Relaxed structures from a DFT study of an O vacancy near the interface of amorphous Al2O3 on amorphous SiO2

They can include metastable forms and reference structures, such as a clean host or a free molecule. Learned potentials proposed many of the starting structures, and made any amorphous part.

A periodic cell (Al52O148Si35), relaxed in r2SCAN:
235
Lattice="11 0 0 0 11 0 0 0 24.3453" pbc="T T T"
Al 5.345 1.003 0.136
Al 2.375 8.405 0.052
Al 2.49 2.911 0.159
O 2.866 6.338 0.214
Si 7.106 7.402 0.245
O 1.039 1.95 0.373
Si 8.887 5.145 0.412
O 4.181 8.701 0.363
O 4.066 2.164 0.515
Al 5.984 4.799 0.585
O 2.369 10.285 0.603
Al 0.867 0.212 0.751
Al 10.509 2.801 0.85
O 7.638 4.338 1.139
O 9.426 1.531 1.161
O 6.052 6.526 1.18
Al 9.823 7.758 1.226
O 8.065 8.298 1.244
O 9.534 6.031 1.646
Al 3.825 10.004 1.622
O 5.114 0.201 1.744
O 1.845 7.989 1.703
O 2.626 3.687 1.797
Al 2.366 6.308 1.946
O 5.423 4.097 2.082
Al 4.16 2.933 2.199
O 10.908 3.523 2.415
Al 8.488 1.248 2.545
O 0.598 10.868 2.496
O 10.481 8.541 2.591
Al 7.38 9.08 2.831
O 7.473 10.822 2.767
Al 5.42 6.768 2.915
O 5.761 8.463 2.932
Al 1.228 9.195 2.865
Al 7.113 4.097 2.996
Al 10.309 5.135 2.988
O 1.181 5.515 2.968
O 7.074 2.261 3.09
Al 1.505 3.661 3.226
O 3.678 6.411 3.187
O 3.04 9.882 3.185
Al 5.915 0.857 3.262
O 4.41 1.996 3.667
O 8.737 4.374 3.689
Al 0.301 0.87 3.921
O 9.573 1.329 3.948
O 1.659 1.971 3.913
O 6.343 5.603 3.94
O 8.338 8.346 4.084
O 10.138 6.267 4.311
Al 10.16 7.998 4.322
O 2.749 4.043 4.488
O 0.947 8.551 4.493
Al 3.846 10.282 4.688
O 5.529 10.818 4.662
Al 3.03 5.737 4.778
Al 3.15 2.326 5.037
Al 9.1 5.197 5.326
Al 9.366 2.321 5.397
O 10.852 3.242 5.398
O 0.221 10.87 5.438
O 2.986 0.528 5.638
O 3.54 8.785 5.597
Al 6.192 5.932 5.77
Al 7.866 8.205 5.819
O 4.375 5.717 5.867
Al 1.854 8.31 5.932
O 7.984 6.37 6.042
O 1.923 6.565 6.027
O 8.41 3.645 6.09
O 6.084 7.724 6.149
O 7.936 10.028 6.076
Al 6.492 0.042 6.2
O 9.807 8.36 6.158
Al 9.661 10.359 6.431
O 6.555 1.7 6.511
Al 1.56 0.09 6.571
O 9.45 1.177 6.727
O 10.296 5.477 6.698
O 3.492 2.963 6.827
Al 4.72 8.536 6.875
Al 10.844 3.872 7.003
O 6.082 4.582 7.024
Al 7.113 3.166 7.153
O 5.554 10.032 7.222
O 1.659 9.461 7.334
Al 4.314 4.59 7.362
O 1.175 1.371 7.687
O 1.408 4.194 7.663
Al 1.666 5.92 7.688
Al 9.719 6.849 7.652
Al 2.279 2.733 8.177
O 10.042 10.393 8.186
Al 10.418 1.214 8.332
O 3.321 5.882 8.301
O 10.113 3.024 8.392
O 0.393 6.958 8.452
O 8.581 8.033 8.452
O 3.998 8.743 8.489
O 8.813 5.648 8.813
O 7.429 3.267 8.933
Al 2.431 9.325 8.993
Al 5.691 9.68 8.974
O 4.429 3.939 9.151
Al 8.804 9.622 9.207
O 7.293 10.518 9.222
Al 9.038 3.995 9.39
Al 7.601 6.817 9.439
O 5.015 0.191 9.683
O 6.216 8.084 9.675
O 1.953 2.681 9.918
Al 6.039 3.885 9.867
O 2.397 10.788 9.96
Al 3.474 5.257 10.059
O 10.815 0.961 10.164
O 1.635 5.374 10.231
O 6.313 5.588 10.159
Al 0.669 6.864 10.22
O 1.991 8.084 10.248
Al 6.643 0.752 10.447
Al 1.565 1.178 10.795
O 9.387 9.848 10.822
O 8.285 1.279 10.889
O 9.861 4.137 10.932
O 5.962 2.549 11.079
O 4.122 6.677 11.053
O 7.95 7.09 11.146
Al 4.032 10.791 11.082
Si 9.593 0.39 11.181
Al 5.967 7.134 11.225
Al 1.432 3.906 11.332
O 10.51 7.363 11.336
Si 3.052 7.845 11.534
O 3.269 4.128 11.686
O 3.855 9.183 11.697
O 5.817 10.996 11.898
O 3.042 0.875 12.072
O 0.911 2.31 12.175
Si 9.171 7.212 12.2
O 7.634 4.049 12.261
Si 9.224 4.342 12.421
Si 6.463 3.027 12.596
O 10.116 0.606 12.7
O 0.901 4.897 12.701
O 2.144 7.298 12.732
O 6.089 7.809 12.836
O 9.299 5.818 13.033
Si 10.743 1.978 13.305
O 5.315 3.933 13.295
Si 3.701 4.015 13.27
O 8.698 8.309 13.293
O 9.739 3.21 13.429
Si 6.118 0.284 13.466
O 6.851 1.746 13.504
Si 1.676 5.97 13.588
Si 3.247 1.062 13.698
Si 7.163 8.47 13.839
O 3.145 2.651 13.97
O 3.083 5.269 14.089
O 6.953 10.084 14.095
O 4.67 0.467 14.161
O 2.151 0.184 14.48
O 0.148 1.705 14.833
O 0.724 6.498 14.767
O 7.051 7.794 15.301
Si 1.066 0.629 15.599
Si 10.999 6.556 16.195
O 0.248 10.381 16.165
O 9.819 5.46 16.425
O 10.332 8.012 16.453
O 1.827 1.337 16.81
Si 6.875 7.865 16.892
O 1.147 6.306 17.295
O 5.412 7.291 17.276
Si 10.682 9.355 17.275
O 7.079 9.438 17.366
O 8.157 1.204 17.619
O 7.818 6.745 17.582
O 1.698 3.762 17.671
Si 8.865 5.535 17.747
O 8.216 4.029 17.948
O 3.205 8.321 17.931
Si 1.861 2.236 18.127
O 9.446 9.998 18.071
Si 7.966 10.612 18.109
Si 1.864 5.252 18.263
O 3.426 5.687 18.286
Si 4.22 7.112 18.313
O 0.712 8.996 18.451
Si 8.016 2.543 18.596
O 3.291 2.02 18.86
O 9.776 6.059 18.989
Si 2.205 8.999 18.996
O 0.738 1.725 19.205
O 6.525 2.32 19.234
O 2.639 10.514 19.245
O 7.302 10.808 19.59
O 1.133 5.237 19.721
Si 3.329 0.792 19.92
O 9.052 2.446 19.866
O 4.709 7.266 19.869
O 4.835 0.427 20.23
Si 6.334 0.989 20.165
Si 10.686 5.737 20.288
O 2.322 8.119 20.354
Si 0.79 1.393 20.81
O 9.738 4.708 21.093
Si 3.646 7.524 21.073
O 2.375 1.212 21.189
Si 9.586 3.139 21.245
O 10.947 0.105 21.276
O 10.996 6.841 21.39
O 0.079 2.606 21.6
O 6.612 1.389 21.677
O 3.35 6.2 21.937
O 4.275 8.64 22.058
O 9.9 8.971 22.13
O 8.573 2.841 22.467
Si 10.087 10.514 22.533
Si 0.002 7.876 22.614
O 8.652 0.226 22.726
Si 7.708 1.525 22.839
O 1.51 8.365 22.93
O 2.468 4.07 23.267
Si 3.411 5.363 23.314
Si 5.04 9.148 23.352
O 5.13 10.719 23.376
O 6.446 8.347 23.501
O 4.943 4.902 23.604
O 7.989 6.22 23.877
O 10.824 10.523 23.953
O 10.477 7.359 24.056
O 6.874 1.738 24.205
O 10.01 4.174 24.231

A periodic cell (Al104O295Si70, charge +2), relaxed in HSE06:
469
Lattice="11 11 0 -11 11 0 0 0 24.3453" pbc="T T T"
Al 2.361 8.371 0.05
Al 5.357 12.008 0.098
Al 2.491 13.906 0.138
Al 2.389 19.395 0.058
Al 2.51 2.919 0.187
O 2.874 6.333 0.22
Si -3.882 7.403 0.245
Al -5.644 12.011 0.15
O 2.879 17.334 0.217
Si 7.11 7.412 0.285
O 4.156 8.719 0.343
O 1.064 1.957 0.405
Si -2.101 5.143 0.422
O -6.809 8.7 0.375
O 1.036 12.952 0.368
Si -2.116 16.149 0.435
O 4.076 13.166 0.495
O -8.623 10.275 0.62
O 2.311 10.27 0.599
O -6.918 13.171 0.553
Al -5.007 15.813 0.615
Al 6.003 15.815 0.585
Al -10.116 11.213 0.75
Al 0.82 11.218 0.752
Al -0.472 2.799 0.863
Al -0.489 13.809 0.853
O -3.349 4.344 1.162
O -4.937 6.537 1.181
O 6.051 6.538 1.214
Al -1.16 7.742 1.208
O -2.916 8.293 1.243
O -1.541 12.526 1.209
O 9.461 12.518 1.174
O -3.359 15.352 1.18
Al -1.162 18.756 1.242
O 8.08 8.287 1.291
Al -7.166 10.006 1.624
Al 3.792 10.047 1.56
O -1.456 6.02 1.663
O 1.847 7.963 1.707
O 5.122 11.196 1.708
O -1.438 17.028 1.656
O 1.865 18.983 1.71
O 2.637 3.694 1.831
O -5.876 11.204 1.764
O 2.633 14.694 1.772
Al 2.386 17.304 1.944
Al 2.38 6.29 1.957
O -5.567 15.102 2.112
O 5.439 15.109 2.084
Al -6.828 13.939 2.228
Al 4.171 13.947 2.163
O -0.085 3.528 2.43
O -0.076 14.549 2.403
O -10.376 10.86 2.503
O 0.593 10.872 2.507
Al 8.497 12.237 2.532
O -0.503 8.537 2.565
Al -2.498 12.264 2.579
O -0.488 19.532 2.607
Al -3.599 9.097 2.803
Al 1.241 9.202 2.835
O -3.518 10.838 2.788
O 7.478 10.819 2.762
Al -5.565 6.776 2.907
Al 5.432 6.759 2.946
O -5.202 8.463 2.946
Al 7.404 9.076 2.865
Al 1.256 20.185 2.872
Al -3.879 4.1 2.989
Al -0.677 5.129 3.007
O 1.193 5.513 3.003
O 5.807 8.436 3.014
Al -3.878 15.101 3.021
Al -0.677 16.139 3.007
O 1.208 16.529 2.994
O 3.055 9.883 3.142
O -3.921 13.264 3.123
O 7.093 13.259 3.087
O 3.688 6.406 3.205
O -7.937 9.881 3.202
Al 5.923 11.856 3.222
Al 1.52 14.674 3.205
O 3.695 17.426 3.183
Al 1.509 3.668 3.257
Al -5.077 11.857 3.276
O 4.42 12.988 3.611
O -6.593 12.991 3.695
O -2.248 15.375 3.711
O -2.265 4.34 3.757
Al 0.309 0.861 3.912
O -4.611 5.632 3.928
Al 0.313 11.882 3.918
O 9.584 12.32 3.94
O 1.66 12.988 3.903
O 1.647 1.983 3.96
O -1.41 12.356 3.984
O -4.664 16.587 3.98
O -2.628 8.417 4.08
O 8.389 8.395 4.13
O -0.881 6.298 4.297
Al -0.827 8.028 4.295
O -0.852 17.273 4.326
Al -0.805 19 4.334
O 2.771 4.048 4.516
O 0.932 8.603 4.487
O 2.767 15.052 4.45
O 0.992 19.533 4.511
Al 3.868 10.287 4.633
Al -7.154 10.31 4.701
O -5.464 10.826 4.699
O 5.548 10.846 4.653
Al 3.042 5.747 4.79
Al 3.021 16.745 4.76
Al 3.177 13.327 4.973
Al -7.856 13.338 5.055
Al -1.637 2.381 5.326
Al -1.892 5.254 5.33
Al -1.88 16.199 5.347
O -0.173 3.335 5.36
O -10.769 10.854 5.434
Al -1.588 13.397 5.402
O -0.123 14.343 5.354
O 0.249 10.917 5.463
O 3.545 8.801 5.559
O 3.015 11.525 5.578
Al -4.793 5.974 5.744
O -7.44 8.85 5.672
O -8.008 11.553 5.672
Al -3.134 8.268 5.778
O 4.409 16.707 5.794
Al -4.806 16.945 5.792
O 4.362 5.765 5.923
Al 7.892 8.204 5.851
Al 1.861 8.346 5.907
O 1.906 6.598 5.999
O -3.008 17.373 6.045
Al 1.878 19.315 5.967
O -3.001 6.439 6.051
O 7.944 10.033 6.127
O -3.019 10.083 6.101
O -2.621 14.659 6.09
O 2.004 17.584 6.131
O -2.479 3.699 6.221
O 6.106 7.737 6.174
O -4.907 7.765 6.152
O -1.195 8.381 6.183
Al -4.491 11.059 6.21
Al 6.496 11.057 6.189
O -1.142 19.368 6.183
Al -1.296 10.447 6.436
Al 9.668 10.394 6.401
O 6.65 12.705 6.538
Al -9.447 11.101 6.572
Al 1.622 11.142 6.557
O -4.492 12.699 6.566
O -0.702 5.559 6.719
O 9.49 12.219 6.67
O -1.488 12.254 6.734
O 3.583 13.939 6.683
O -0.674 16.488 6.711
Al 4.718 8.553 6.828
Al -6.245 8.581 6.925
O -7.569 14.004 6.897
Al 0.07 14.956 6.944
Al -0.348 3.884 6.996
O 6.122 15.603 6.979
Al -3.927 14.179 7.125
O -4.949 15.602 7.065
O 5.539 10.056 7.218
Al 7.14 14.195 7.173
Al 4.355 15.564 7.233
O 1.669 9.501 7.315
O -5.32 10.024 7.309
Al 4.27 4.617 7.404
O -9.34 9.488 7.37
O 1.232 4.179 7.647
Al 1.517 5.897 7.603
Al -1.282 6.986 7.582
O 1.623 15.242 7.646
Al -1.198 17.898 7.617
O 1.112 1.358 7.699
O 1.326 12.433 7.697
Al 1.871 16.96 7.858
Al 2.135 2.769 8.143
O 9.965 10.445 8.199
O -0.895 10.513 8.204
Al 2.568 13.803 8.226
Al -0.638 1.249 8.307
O 3.143 5.773 8.312
Al -0.431 12.325 8.283
O -0.747 14.116 8.296
O 3.595 16.94 8.298
O -1.001 3.032 8.445
O 0.353 7.015 8.435
O 3.962 8.732 8.441
O -2.437 19.057 8.355
O -2.305 8.208 8.547
O 0.463 17.964 8.493
O -6.97 8.832 8.552
O -2.293 5.742 8.807
O -2.151 16.73 8.778
O -3.547 14.28 8.909
Al 2.407 9.326 8.971
Al -8.565 9.383 9.014
Al 5.62 9.627 8.95
Al -5.288 9.725 9.048
O 7.348 14.329 8.98
O 4.275 14.681 8.963
Al 8.735 9.611 9.109
Al -2.133 9.824 9.233
O -6.506 15.045 9.238
Al -1.931 15.059 9.165
O 7.233 10.421 9.3
Al -2.048 4.08 9.412
O -3.674 10.684 9.403
Al -3.389 17.853 9.393
Al -3.272 7.058 9.453
O 6.124 7.995 9.575
O -4.74 8.073 9.706
O 4.976 11.111 9.725
O -6.005 11.222 9.732
Al 5.834 14.697 9.843
O 1.839 2.731 9.899
O 2.016 13.684 9.93
Al -4.895 14.969 9.877
O 2.392 10.748 10.012
O -8.612 10.857 9.97
Al 3.323 5.187 10.071
O 1.832 16.437 10.101
Al 3.779 16.39 10.07
O -0.223 0.869 10.181
Al 0.579 6.899 10.197
O 1.933 8.088 10.229
O -0.127 12.049 10.178
O -5.332 5.365 10.342
O 1.498 5.401 10.281
O -4.5 16.612 10.302
Al 0.764 17.862 10.259
O 1.967 19.201 10.309
Al 6.573 11.646 10.502
Al -4.471 11.843 10.534
Al -9.464 12.23 10.798
Al 1.658 12.201 10.817
O -1.355 14.924 10.784
O -1.108 4.149 10.919
O 9.389 9.688 10.877
O -1.644 10.006 10.88
O 8.253 12.104 10.894
O 4.065 6.603 11.017
O -2.938 18.438 10.974
Al 4.011 10.689 11.129
Al -7.047 10.863 11.097
O 5.901 13.408 11.084
O -4.979 13.579 11.094
O 4.042 17.885 11.127
O -3.238 6.775 11.177
Al 5.892 7.137 11.168
O -0.717 7.323 11.217
Si 9.601 11.341 11.21
Al 1.22 3.937 11.332
Al -5.129 7.035 11.255
Si -1.189 11.449 11.299
O -2.47 12.566 11.348
Al 1.645 14.952 11.252
O -0.397 18.41 11.381
Si 2.989 7.773 11.493
Si 2.981 18.997 11.643
O 3.08 4.106 11.704
O 3.866 9.061 11.69
O 3.414 15.165 11.663
Si -1.749 19.147 11.728
O -7.267 9.349 11.866
O 5.792 10.889 11.946
O -5.219 11.065 11.949
Si -2.069 14.156 11.959
O -3.368 3.949 12.078
O 3.089 11.813 12.12
O -7.993 11.992 12.064
O 0.802 2.288 12.177
Si -1.97 7.098 12.189
O 1.089 13.377 12.19
Si -1.806 4.285 12.397
O -3.382 14.929 12.467
O 0.944 16.003 12.485
O 2.026 7.241 12.649
Si 6.464 13.974 12.56
O -0.456 11.488 12.732
O 10.1 11.501 12.724
Si -4.701 14.055 12.7
O 0.74 4.872 12.757
O 6.181 7.749 12.777
O -4.992 7.819 12.816
O 2.089 18.393 12.819
O -1.794 5.744 13.056
O -2.426 8.271 13.188
O -5.836 15.035 13.23
O -2.234 19.397 13.232
Si -0.329 1.917 13.329
Si 3.539 4.03 13.272
O -1.211 13.957 13.278
O 5.386 14.918 13.31
Si 3.77 15.029 13.266
O -1.38 3.11 13.388
Si 0.016 12.937 13.351
Si 6.135 11.238 13.493
Si -5.006 11.27 13.543
O 6.878 12.695 13.457
Si 1.648 16.976 13.533
Si 1.541 5.974 13.585
O -4.375 12.78 13.629
Si -7.848 12.07 13.706
Si 3.309 12.054 13.738
Si 7.208 8.426 13.813
Si -3.926 8.459 13.83
O 3.229 13.652 13.948
O -7.896 13.653 14.017
O 3.058 16.262 14.033
O 2.938 5.276 14.099
O 6.969 10.03 14.096
O -4.117 10.078 14.097
O -6.472 11.385 14.19
O 4.72 11.458 14.224
O -8.994 11.202 14.406
O 2.21 11.195 14.531
O 0.62 6.587 14.731
O 0.63 17.354 14.706
O 0.027 1.678 14.864
O 0.323 12.802 14.905
O 7.136 7.73 15.256
O -3.981 7.784 15.283
Si -10.005 11.621 15.608
Si 1.159 11.644 15.681
Si -0.044 6.6 16.195
O 0.263 10.432 16.191
Si -0.012 17.499 16.171
O 0.232 21.36 16.19
O -1.211 5.493 16.398
O -1.212 16.437 16.427
O -0.628 18.977 16.414
O -0.679 8.062 16.475
O -9.192 12.364 16.751
Si 6.885 7.848 16.851
Si -4.133 7.864 16.885
O 1.94 12.304 16.892
O 1.144 6.31 17.231
O 5.406 7.3 17.205
O 1.17 17.245 17.222
O -5.603 7.327 17.27
O -3.876 9.431 17.334
Si -0.298 9.392 17.303
O 7.083 9.426 17.285
Si -0.32 20.303 17.281
O 1.707 3.776 17.637
O -3.217 6.718 17.556
O -2.859 12.204 17.598
O 8.177 12.174 17.591
O -3.197 17.736 17.576
Si -2.161 5.519 17.725
O 1.731 14.736 17.706
Si -2.154 16.525 17.755
O -2.788 4.004 17.902
O -7.81 8.314 17.936
O 3.239 8.355 17.932
O -2.808 15.026 17.946
Si 1.865 2.249 18.084
O 9.428 9.933 18.053
O -1.53 10.035 18.095
Si -3.024 10.616 18.101
Si 7.964 10.582 18.07
Si 1.861 5.271 18.216
O 3.418 5.712 18.224
Si 1.915 13.228 18.198
Si 1.879 16.244 18.25
Si -6.784 7.118 18.315
Si 4.234 7.12 18.274
O 3.434 16.691 18.273
O 0.751 9.013 18.45
O 0.703 19.948 18.458
Si -2.993 13.536 18.586
Si 8.019 13.519 18.562
O -7.701 13.007 18.789
O -1.248 6.052 18.956
Si -8.802 8.995 19.002
Si 2.24 9.009 19.012
O 3.327 13.038 18.956
O -1.236 17.062 18.981
O 0.746 1.737 19.158
O -8.393 10.522 19.204
O 0.774 12.703 19.241
O -4.475 13.312 19.23
O 6.531 13.28 19.192
O 2.652 10.522 19.29
O 7.28 10.767 19.536
O -3.709 10.799 19.565
O 1.121 5.27 19.665
O 1.13 16.278 19.692
O -1.947 2.448 19.829
O 4.736 7.226 19.83
O -1.937 13.434 19.832
O -6.29 7.268 19.866
Si -7.677 11.794 19.863
Si 3.345 11.786 19.986
Si -4.679 11.974 20.142
Si 6.345 11.96 20.136
O -6.176 11.412 20.172
Si -0.325 5.747 20.25
O 2.371 8.106 20.349
O 4.851 11.403 20.264
Si -0.318 16.744 20.278
O 2.343 19.146 20.372
Si 0.801 1.41 20.763
Si 0.799 12.369 20.844
O -1.259 4.711 21.055
Si -7.337 7.531 21.08
Si 3.695 7.492 21.052
O -8.614 12.237 21.131
O -1.247 15.688 21.06
O -0.032 0.125 21.242
Si -1.408 3.142 21.203
O 2.379 12.194 21.247
Si -1.418 14.123 21.217
O -0.037 11.08 21.305
O -0.019 6.854 21.35
O -0.019 17.829 21.4
O 0.091 2.623 21.544
O 6.659 12.364 21.637
O 0.062 13.581 21.605
O -4.417 12.35 21.662
O 3.387 6.183 21.936
O 3.375 17.206 21.942
O 4.341 8.597 22.036
O -6.701 8.638 22.068
O -1.118 8.957 22.143
O -1.06 19.988 22.107
O -2.406 2.84 22.432
O -2.456 13.835 22.416
Si -0.929 10.498 22.542
Si 10.126 10.528 22.506
Si -0.015 7.856 22.601
Si 0.003 18.875 22.616
O -2.354 11.23 22.706
O 8.692 11.232 22.715
Si -3.309 12.519 22.806
Si 7.738 12.52 22.805
O 1.489 8.338 22.934
O 1.515 19.335 22.948
O 2.495 4.066 23.288
Si 3.434 5.36 23.321
Si 5.044 9.147 23.345
O 2.484 15.073 23.257
Si 3.426 16.364 23.314
Si -5.95 9.151 23.365
O -5.881 10.72 23.409
O 5.096 10.72 23.357
O -4.539 8.36 23.515
O 6.458 8.38 23.561
O -6.04 15.907 23.633
O 4.953 15.902 23.615
O -3.016 6.204 23.892
O -3.025 17.222 23.915
O -0.129 21.551 23.919
O -0.541 7.309 24.034
O -0.224 10.504 23.976
O -0.55 18.383 24.055
O -0.992 4.161 24.247
O -4.121 12.737 24.184
O 6.891 12.726 24.165
O -1.026 15.161 24.232
